Relaxed crystal structures

VCo3 (Pm-3m), relaxed in PBEsol:
{"group": "Pm-3m", "cell": {"a": 3.466}, "sites": [["Co", "3c", 0, 0.5, 0.5], ["V", "1a", 0, 0, 0]]}

Ti3Al (Pm-3m), relaxed in PBEsol:
{"group": "Pm-3m", "cell": {"a": 4.004}, "sites": [["Ti", "3c", 0, 0.5, 0.5], ["Al", "1a", 0, 0, 0]]}

Ni3Al (I4/mmm), relaxed in r2SCAN:
{"group": "I4/mmm", "cell": {"a": 3.594, "c": 6.83}, "sites": [["Al", "2a", 0, 0, 0], ["Ni", "2b", 0, 0, 0.5], ["Ni", "4d", 0, 0.5, 0.25]]}

Ni3Al (Fm-3m), relaxed in r2SCAN:
{"group": "Fm-3m", "cell": {"a": 5.604}, "sites": [["Al", "4a", 0, 0, 0], ["Ni", "4b", 0.5, 0.5, 0.5], ["Ni", "8c", 0.25, 0.25, 0.25]]}
